Relaxed crystal structures

BaLaCo4As4 (P4/mmm), relaxed in r2SCAN:
{"group": "P4/mmm", "cell": {"a": 4.05, "c": 11.344}, "sites": [["Ba", "1a", 0, 0, 0], ["La", "1d", 0.5, 0.5, 0.5], ["Co", "4i", 0, 0.5, 0.2693], ["As", "2g", 0, 0, 0.3682], ["As", "2h", 0.5, 0.5, 0.168]]}

BaLa2CoS5 (I4/mcm), relaxed in r2SCAN:
{"group": "I4/mcm", "cell": {"a": 7.984, "c": 13.604}, "sites": [["Ba", "4a", 0, 0, 0.25], ["La", "8h", 0.1641, 0.6641, 0], ["Co", "4b", 0, 0.5, 0.25], ["S", "4c", 0, 0, 0], ["S", "16l", 0.1471, 0.6471, 0.6376]]}

BaLaFe7 (R-3m), relaxed in r2SCAN:
{"group": "R-3m", "cell": {"a": 5.379, "c": 37.012}, "sites": [["Ba", "6c", 0, 0, 0.0513], ["La", "6c", 0, 0, 0.1484], ["Fe", "3b", 0, 0, 0.5], ["Fe", "6c", 0, 0, 0.2779], ["Fe", "6c", 0, 0, 0.3879], ["Fe", "9e", 0.5, 0, 0], ["Fe", "18h", 0.4935, 0.5065, 0.1089]]}

BaLaFe8 (P-3m1), relaxed in r2SCAN:
{"group": "P-3m1", "cell": {"a": 4.076, "c": 26.648}, "sites": [["Fe", "2d", "1/3", "2/3", 0.0155], ["Fe", "2c", 0, 0, 0.046], ["Fe", "2d", "2/3", "1/3", 0.0774], ["Fe", "2d", "1/3", "2/3", 0.1082], ["Fe", "2c", 0, 0, 0.138], ["Fe", "2d", "2/3", "1/3", 0.1735], ["Fe", "2d", "1/3", "2/3", 0.2029], ["Fe", "2c", 0, 0, 0.2247], ["La", "2d", "2/3", "1/3", 0.293], ["Ba", "2d", "1/3", "2/3", 0.4289]]}

BaLaFe7Co (P-3m1), relaxed in r2SCAN:
{"group": "P-3m1", "cell": {"a": 4.061, "c": 26.642}, "sites": [["Fe", "2d", "1/3", "2/3", 0.0156], ["Fe", "2c", 0, 0, 0.0463], ["Fe", "2d", "2/3", "1/3", 0.0771], ["Fe", "2d", "1/3", "2/3", 0.1089], ["Fe", "2c", 0, 0, 0.1384], ["Fe", "2d", "2/3", "1/3", 0.1705], ["Fe", "2d", "1/3", "2/3", 0.2046], ["Co", "2c", 0, 0, 0.2249], ["La", "2d", "2/3", "1/3", 0.2904], ["Ba", "2d", "1/3", "2/3", 0.4291]]}

BaLaFe8 (P4/mmm), relaxed in r2SCAN:
{"group": "P4/mmm", "cell": {"a": 3.829, "c": 12.121}, "sites": [["Ba", "1a", 0, 0, 0], ["La", "1d", 0.5, 0.5, 0.5], ["Fe", "4i", 0, 0.5, 0.2606], ["Fe", "2g", 0, 0, 0.3872], ["Fe", "2h", 0.5, 0.5, 0.1343]]}

BaLaFe8 (I4/mmm), relaxed in r2SCAN:
{"group": "I4/mmm", "cell": {"a": 4.068, "c": 46.703}, "sites": [["Fe", "2a", 0, 0, 0], ["Fe", "2b", 0, 0, 0.5], ["Fe", "8g", 0, 0.5, 0.0306], ["Fe", "4e", 0, 0, 0.061], ["Fe", "4e", 0, 0, 0.4393], ["Fe", "8g", 0, 0.5, 0.0914], ["Fe", "4e", 0, 0, 0.1209], ["La", "4e", 0, 0, 0.3583], ["Ba", "4e", 0, 0, 0.2112]]}

BaLaFe7 (R-3m), relaxed in PBE:
{"group": "R-3m", "cell": {"a": 5.311, "c": 36.823}, "sites": [["Ba", "6c", 0, 0, 0.0519], ["La", "6c", 0, 0, 0.1484], ["Fe", "3b", 0, 0, 0.5], ["Fe", "6c", 0, 0, 0.2776], ["Fe", "6c", 0, 0, 0.3885], ["Fe", "9e", 0.5, 0, 0], ["Fe", "18h", 0.4967, 0.5033, 0.1097]]}

BaLaFe7 (R-3m), relaxed in r2SCAN:
{"group": "R-3m", "cell": {"a": 5.391, "c": 37.417}, "sites": [["La", "6c", 0, 0, 0.05], ["Ba", "6c", 0, 0, 0.1468], ["Fe", "3b", 0, 0, 0.5], ["Fe", "6c", 0, 0, 0.28], ["Fe", "6c", 0, 0, 0.3852], ["Fe", "9e", 0.5, 0, 0], ["Fe", "18h", 0.4878, 0.5122, 0.1043]]}
